Relaxed structures from a DFT study of cyclo[CH(O)CH2CHCHCHCH] adsorbed on Rh(111)

They can include metastable forms and reference structures, such as a clean host or a free molecule. Learned potentials proposed many of the starting structures, and made any amorphous part.

A slab (C6H7ORh64), relaxed in rev-vdW-DF2 with the first 32 atoms held:
78
Lattice="10.7803 0 0 -5.3901 9.336 0 0 0 25" pbc="T T F"
Rh 0 1.556 6
Rh 2.695 1.556 6
Rh 5.39 1.556 6
Rh 8.085 1.556 6
Rh -1.347 3.89 6
Rh 1.347 3.89 6
Rh 4.043 3.89 6
Rh 6.738 3.89 6
Rh -2.695 6.224 6
Rh 0 6.224 6
Rh 2.695 6.224 6
Rh 5.39 6.224 6
Rh -4.043 8.558 6
Rh -1.348 8.558 6
Rh 1.348 8.558 6
Rh 4.043 8.558 6
Rh 1.347 0.778 8.2
Rh 4.043 0.778 8.2
Rh 6.738 0.778 8.2
Rh 9.433 0.778 8.2
Rh 0 3.112 8.2
Rh 2.695 3.112 8.2
Rh 5.39 3.112 8.2
Rh 8.085 3.112 8.2
Rh -1.347 5.446 8.2
Rh 1.347 5.446 8.2
Rh 4.043 5.446 8.2
Rh 6.738 5.446 8.2
Rh -2.695 7.78 8.2
Rh 0 7.78 8.2
Rh 2.695 7.78 8.2
Rh 5.39 7.78 8.2
Rh 1.34 2.335 10.361
Rh 4.031 2.34 10.361
Rh 6.732 2.338 10.356
Rh 9.433 2.331 10.357
Rh -0.003 4.676 10.36
Rh 2.696 4.686 10.371
Rh 5.383 4.692 10.367
Rh 8.071 4.679 10.358
Rh -1.356 7.005 10.366
Rh 1.359 7.004 10.372
Rh 4.038 7.014 10.394
Rh 6.716 7.022 10.402
Rh -2.714 9.328 10.376
Rh 0.003 9.329 10.367
Rh 2.703 9.333 10.373
Rh 5.386 9.324 10.408
Rh -0.013 1.598 12.525
Rh 2.693 1.566 12.523
Rh 5.375 1.56 12.523
Rh 8.059 1.591 12.515
Rh -1.357 3.901 12.522
Rh 1.333 3.9 12.523
Rh 4.036 3.858 12.51
Rh 6.737 3.882 12.524
Rh -2.692 6.208 12.527
Rh -0.015 6.22 12.527
Rh -1.341 8.558 12.523
Rh 1.309 8.582 12.522
Rh 2.701 6.208 12.614
Rh 5.382 6.182 12.629
Rh -4.056 8.553 12.588
Rh 4.013 8.601 12.69
O -4.02 8.805 14.53
C 3.374 6.522 14.62
C 4.773 6.037 14.662
C 3.208 7.969 14.688
C 4.322 8.854 14.802
H 4.834 4.962 14.896
H 2.2 8.358 14.887
H 9.488 0.563 15.051
H 2.594 5.912 15.104
C 5.671 8.37 15.318
H 6.738 6.501 15.485
C 5.696 6.848 15.557
H -4.95 8.862 16.301
H 5.368 6.669 16.603

A slab (C6H7ORh64), relaxed in rev-vdW-DF2 with the first 32 atoms held:
78
Lattice="10.7803 0 0 -5.3901 9.336 0 0 0 25" pbc="T T F"
Rh 0 1.556 6
Rh 2.695 1.556 6
Rh 5.39 1.556 6
Rh 8.085 1.556 6
Rh -1.347 3.89 6
Rh 1.347 3.89 6
Rh 4.043 3.89 6
Rh 6.738 3.89 6
Rh -2.695 6.224 6
Rh 0 6.224 6
Rh 2.695 6.224 6
Rh 5.39 6.224 6
Rh -4.043 8.558 6
Rh -1.348 8.558 6
Rh 1.348 8.558 6
Rh 4.043 8.558 6
Rh 1.347 0.778 8.2
Rh 4.043 0.778 8.2
Rh 6.738 0.778 8.2
Rh 9.433 0.778 8.2
Rh 0 3.112 8.2
Rh 2.695 3.112 8.2
Rh 5.39 3.112 8.2
Rh 8.085 3.112 8.2
Rh -1.347 5.446 8.2
Rh 1.347 5.446 8.2
Rh 4.043 5.446 8.2
Rh 6.738 5.446 8.2
Rh -2.695 7.78 8.2
Rh 0 7.78 8.2
Rh 2.695 7.78 8.2
Rh 5.39 7.78 8.2
Rh 0.001 9.335 10.347
Rh 2.682 0.007 10.353
Rh 1.331 2.345 10.36
Rh 4.043 2.342 10.363
Rh 6.735 2.331 10.362
Rh 9.402 2.319 10.401
Rh -0.007 4.676 10.359
Rh 2.685 4.703 10.388
Rh 5.379 4.682 10.361
Rh 8.078 4.668 10.361
Rh -1.346 7.007 10.362
Rh 1.357 7.02 10.411
Rh 4.028 7.008 10.39
Rh 6.723 7.006 10.357
Rh 2.702 9.325 10.365
Rh 5.372 9.33 10.385
Rh 0.016 1.581 12.528
Rh 2.679 1.572 12.521
Rh 5.327 1.591 12.514
Rh -1.363 3.89 12.53
Rh 1.331 3.901 12.525
Rh 4.026 3.886 12.517
Rh 6.731 3.902 12.521
Rh -2.689 6.221 12.522
Rh -0.025 6.228 12.526
Rh 5.423 6.2 12.512
Rh -4.006 8.574 12.516
Rh -1.381 8.564 12.518
Rh 1.312 8.591 12.51
Rh 8.089 1.545 12.588
Rh 4.119 8.552 12.711
Rh 2.665 6.242 12.791
O 7.054 0.479 14.146
C 3.617 6.41 14.738
C 4.427 7.631 14.713
C 3.835 8.924 14.811
C 2.204 6.522 14.895
H 5.495 7.527 14.933
H 4.129 5.475 14.984
H 9.879 0.415 15.104
H 1.667 5.619 15.204
C 2.378 9.105 15.184
H 0.577 7.923 15.287
C 1.647 7.793 15.512
H 7.714 0.433 16.068
H 1.714 7.639 16.608

A slab (C6H7ORh64), relaxed in rev-vdW-DF2 with the first 32 atoms held:
78
Lattice="10.7803 0 0 -5.3901 9.336 0 0 0 25" pbc="T T F"
Rh 0 1.556 6
Rh 2.695 1.556 6
Rh 5.39 1.556 6
Rh 8.085 1.556 6
Rh -1.347 3.89 6
Rh 1.347 3.89 6
Rh 4.043 3.89 6
Rh 6.738 3.89 6
Rh -2.695 6.224 6
Rh 0 6.224 6
Rh 2.695 6.224 6
Rh 5.39 6.224 6
Rh -4.043 8.558 6
Rh -1.348 8.558 6
Rh 1.348 8.558 6
Rh 4.043 8.558 6
Rh 1.347 0.778 8.2
Rh 4.043 0.778 8.2
Rh 6.738 0.778 8.2
Rh 9.433 0.778 8.2
Rh 0 3.112 8.2
Rh 2.695 3.112 8.2
Rh 5.39 3.112 8.2
Rh 8.085 3.112 8.2
Rh -1.347 5.446 8.2
Rh 1.347 5.446 8.2
Rh 4.043 5.446 8.2
Rh 6.738 5.446 8.2
Rh -2.695 7.78 8.2
Rh 0 7.78 8.2
Rh 2.695 7.78 8.2
Rh 5.39 7.78 8.2
Rh 2.695 0.004 10.364
Rh 5.383 0.002 10.368
Rh 8.072 0.005 10.351
Rh 10.774 0.002 10.356
Rh 1.351 2.346 10.359
Rh 9.425 2.343 10.36
Rh 4.04 2.355 10.373
Rh 6.727 2.365 10.393
Rh 0.002 4.677 10.363
Rh 2.7 4.681 10.386
Rh 5.376 4.676 10.384
Rh 8.075 4.676 10.357
Rh -1.37 6.99 10.419
Rh 1.364 6.991 10.402
Rh 4.028 7.002 10.358
Rh 6.729 7 10.368
Rh 0 1.562 12.523
Rh 2.695 1.56 12.519
Rh 5.388 1.554 12.525
Rh 8.079 1.562 12.524
Rh -1.317 3.879 12.516
Rh 1.323 3.888 12.518
Rh 0.002 6.228 12.544
Rh 5.364 6.312 12.504
Rh -4.033 8.599 12.518
Rh -1.358 8.562 12.54
Rh 1.332 8.573 12.533
Rh 4.01 8.617 12.5
Rh 4.036 3.872 12.617
Rh 6.754 3.894 12.566
Rh -2.714 6.207 12.627
Rh 2.724 6.228 12.762
O 7.187 5.002 14.253
C 5.276 6.559 14.584
C 3.879 4.095 14.705
C 3.815 6.569 14.743
C 3.093 5.342 14.763
H 5.737 7.526 14.834
H 3.298 3.214 15.013
C 6.09 5.381 15.125
H 3.336 7.482 15.111
H 2.083 5.318 15.184
H 5.796 3.247 15.313
C 5.209 4.167 15.457
H 6.6 5.71 16.052
H 4.964 4.221 16.537

A slab (C6H7ORh64), relaxed in rev-vdW-DF2 with the first 32 atoms held:
78
Lattice="10.7803 0 0 -5.3901 9.336 0 0 0 25" pbc="T T F"
Rh 0 1.556 6
Rh 2.695 1.556 6
Rh 5.39 1.556 6
Rh 8.085 1.556 6
Rh -1.347 3.89 6
Rh 1.347 3.89 6
Rh 4.043 3.89 6
Rh 6.738 3.89 6
Rh -2.695 6.224 6
Rh 0 6.224 6
Rh 2.695 6.224 6
Rh 5.39 6.224 6
Rh -4.043 8.558 6
Rh -1.348 8.558 6
Rh 1.348 8.558 6
Rh 4.043 8.558 6
Rh 1.347 0.778 8.2
Rh 4.043 0.778 8.2
Rh 6.738 0.778 8.2
Rh 9.433 0.778 8.2
Rh 0 3.112 8.2
Rh 2.695 3.112 8.2
Rh 5.39 3.112 8.2
Rh 8.085 3.112 8.2
Rh -1.347 5.446 8.2
Rh 1.347 5.446 8.2
Rh 4.043 5.446 8.2
Rh 6.738 5.446 8.2
Rh -2.695 7.78 8.2
Rh 0 7.78 8.2
Rh 2.695 7.78 8.2
Rh 5.39 7.78 8.2
Rh -0.003 0.004 10.356
Rh 2.689 0.031 10.397
Rh 5.379 0.004 10.357
Rh -1.349 2.335 10.355
Rh 4.024 2.34 10.381
Rh 6.722 2.334 10.359
Rh 1.349 2.356 10.405
Rh 0.003 4.665 10.364
Rh 2.689 4.654 10.383
Rh 5.37 4.661 10.372
Rh 8.076 4.67 10.355
Rh -1.335 6.994 10.399
Rh 1.343 6.993 10.358
Rh 4.015 6.981 10.391
Rh 6.732 7.005 10.358
Rh 2.684 9.331 10.36
Rh -0.048 1.519 12.509
Rh 5.409 1.538 12.516
Rh 8.077 1.55 12.519
Rh -1.416 3.882 12.512
Rh 6.736 3.893 12.521
Rh -2.721 6.227 12.532
Rh 5.399 6.231 12.524
Rh -4.057 8.546 12.524
Rh 4.032 8.547 12.522
Rh -1.358 8.553 12.531
Rh 1.333 8.586 12.521
Rh 4.081 3.88 12.617
Rh -0.065 6.245 12.568
Rh 2.733 6.252 12.554
Rh 2.698 1.554 12.733
Rh 1.278 3.835 12.651
O 1.437 5.489 14.02
C 3.445 2.189 14.734
C 1.166 3.213 14.686
C 3.999 3.554 14.705
C 2.029 2.03 14.772
H 0.119 3.026 14.957
H 5.056 3.587 15.004
H 4.081 1.367 15.077
H 1.596 1.102 15.155
C 1.688 4.569 15.152
H 3.568 5.585 15.384
C 3.169 4.563 15.495
H 1.098 4.976 15.992
H 3.255 4.302 16.57

A slab (C6H7ORh64), relaxed in rev-vdW-DF2 with the first 32 atoms held:
78
Lattice="10.7803 0 0 -5.3901 9.336 0 0 0 25" pbc="T T F"
Rh 0 1.556 6
Rh 2.695 1.556 6
Rh 5.39 1.556 6
Rh 8.085 1.556 6
Rh -1.347 3.89 6
Rh 1.347 3.89 6
Rh 4.043 3.89 6
Rh 6.738 3.89 6
Rh -2.695 6.224 6
Rh 0 6.224 6
Rh 2.695 6.224 6
Rh 5.39 6.224 6
Rh -4.043 8.558 6
Rh -1.348 8.558 6
Rh 1.348 8.558 6
Rh 4.043 8.558 6
Rh 1.347 0.778 8.2
Rh 4.043 0.778 8.2
Rh 6.738 0.778 8.2
Rh 9.433 0.778 8.2
Rh 0 3.112 8.2
Rh 2.695 3.112 8.2
Rh 5.39 3.112 8.2
Rh 8.085 3.112 8.2
Rh -1.347 5.446 8.2
Rh 1.347 5.446 8.2
Rh 4.043 5.446 8.2
Rh 6.738 5.446 8.2
Rh -2.695 7.78 8.2
Rh 0 7.78 8.2
Rh 2.695 7.78 8.2
Rh 5.39 7.78 8.2
Rh 1.339 2.341 10.34
Rh 6.728 7.004 10.348
Rh -0.011 0.022 10.382
Rh 2.693 0.004 10.356
Rh 5.398 0.005 10.357
Rh 8.083 0.032 10.399
Rh 4.046 2.335 10.36
Rh 6.748 2.335 10.372
Rh 9.423 2.345 10.418
Rh -0.021 4.657 10.405
Rh 2.663 4.659 10.401
Rh 5.392 4.666 10.359
Rh 8.085 4.666 10.355
Rh -1.348 7 10.356
Rh 1.343 7.004 10.366
Rh 4.026 7.015 10.364
Rh 0.064 1.537 12.529
Rh 2.746 1.535 12.506
Rh 5.386 1.545 12.516
Rh 4.048 3.897 12.524
Rh 6.696 3.923 12.5
Rh 2.683 6.221 12.534
Rh 5.375 6.234 12.52
Rh -2.71 6.266 12.507
Rh -0.002 6.258 12.531
Rh -4.037 8.54 12.516
Rh 4.051 8.545 12.528
Rh -1.343 8.557 12.52
Rh 1.344 8.559 12.529
Rh 1.353 3.869 12.601
Rh -1.401 3.954 12.703
Rh 8.111 1.537 12.784
O 0.827 2.519 14.186
C 7.693 2.44 14.717
C 8.313 3.765 14.689
C -1.057 3.936 14.812
C 8.521 1.292 14.897
H 6.621 2.391 14.933
H 7.664 4.628 14.88
H -0.699 4.927 15.111
H 8.021 0.365 15.199
C -0.154 2.786 15.207
H -0.23 0.636 15.342
C 9.878 1.485 15.543
H 0.434 3.092 16.093
H 9.688 1.478 16.636
